Relaxed point defects in TlPb7Te8 (Fm-3m)

Each is one defect in a periodic cell, named by the atoms that it adds and removes. Nearby atoms may have rearranged, and its site needn't be the most stable one. Unless it was free, the lattice is the bulk crystal's, which may come from another functional.

One interstitial H atom (HPb14Te16Tl2), relaxed in r2SCAN+rVV10 with the lattice free:
33
Lattice="-6.4966 -0.0001 6.4966 6.4966 0.0003 6.4966 -0.0004 13.0516 -0.0002" pbc="T T T"
Pb -0.035 3.212 3.216
Te -0.036 6.505 3.248
Pb -0.036 9.724 3.232
Te 3.213 3.248 3.273
Pb 3.213 6.491 3.273
Te 3.213 9.78 3.273
Te -0.036 13.039 3.304
Pb 3.213 13.016 3.273
Te -0.035 3.038 6.522
Pb -3.341 3.212 6.522
Pb 3.27 3.213 6.522
Te 6.461 3.256 6.522
H -0.035 4.75 6.522
Te -3.309 6.505 6.522
Te 3.238 6.505 6.522
Pb 6.461 6.504 6.522
Tl -0.036 6.837 6.522
Pb -3.325 9.724 6.522
Pb 3.254 9.725 6.522
Te 6.461 9.728 6.522
Te -0.036 9.864 6.522
Pb -0.036 12.855 6.522
Te -3.253 13.038 6.522
Te 3.182 13.039 6.522
Tl 6.461 12.993 6.522
Te -0.036 13.039 9.739
Pb -0.035 3.213 9.827
Te 3.213 3.248 9.77
Te -0.036 6.505 9.795
Pb 3.213 6.491 9.77
Pb -0.036 9.725 9.811
Te 3.213 9.78 9.77
Pb 3.213 13.016 9.77
